Relaxed crystal structures

Ta5S2 (I4/mmm), relaxed in rev-vdW-DF2:
{"group": "I4/mmm", "cell": {"a": 3.299, "c": 21.749}, "sites": [["Ta", "2a", 0, 0, 0], ["Ta", "4e", 0, 0, 0.1542], ["Ta", "4e", 0, 0, 0.4256], ["S", "4e", 0, 0, 0.3005]]}

Nb5S2 (I4/mmm), relaxed in rev-vdW-DF2:
{"group": "I4/mmm", "cell": {"a": 3.316, "c": 21.625}, "sites": [["Nb", "2a", 0, 0, 0], ["Nb", "4e", 0, 0, 0.1559], ["Nb", "4e", 0, 0, 0.4258], ["S", "4e", 0, 0, 0.3011]]}

Nb5Te2 (I4/mmm), relaxed in rev-vdW-DF2:
{"group": "I4/mmm", "cell": {"a": 3.439, "c": 24.814}, "sites": [["Nb", "2a", 0, 0, 0], ["Nb", "4e", 0, 0, 0.1258], ["Nb", "4e", 0, 0, 0.4365], ["Te", "4e", 0, 0, 0.3128]]}

Ta3Se (P4/nmm), relaxed in rev-vdW-DF2:
{"group": "P4/nmm", "origin": 2, "cell": {"a": 3.35, "c": 13.33}, "sites": [["Ta", "2c", 0.25, 0.25, 0.0623], ["Ta", "2c", 0.25, 0.25, 0.8196], ["Ta", "2c", 0.25, 0.25, 0.3023], ["Se", "2c", 0.25, 0.25, 0.6032]]}
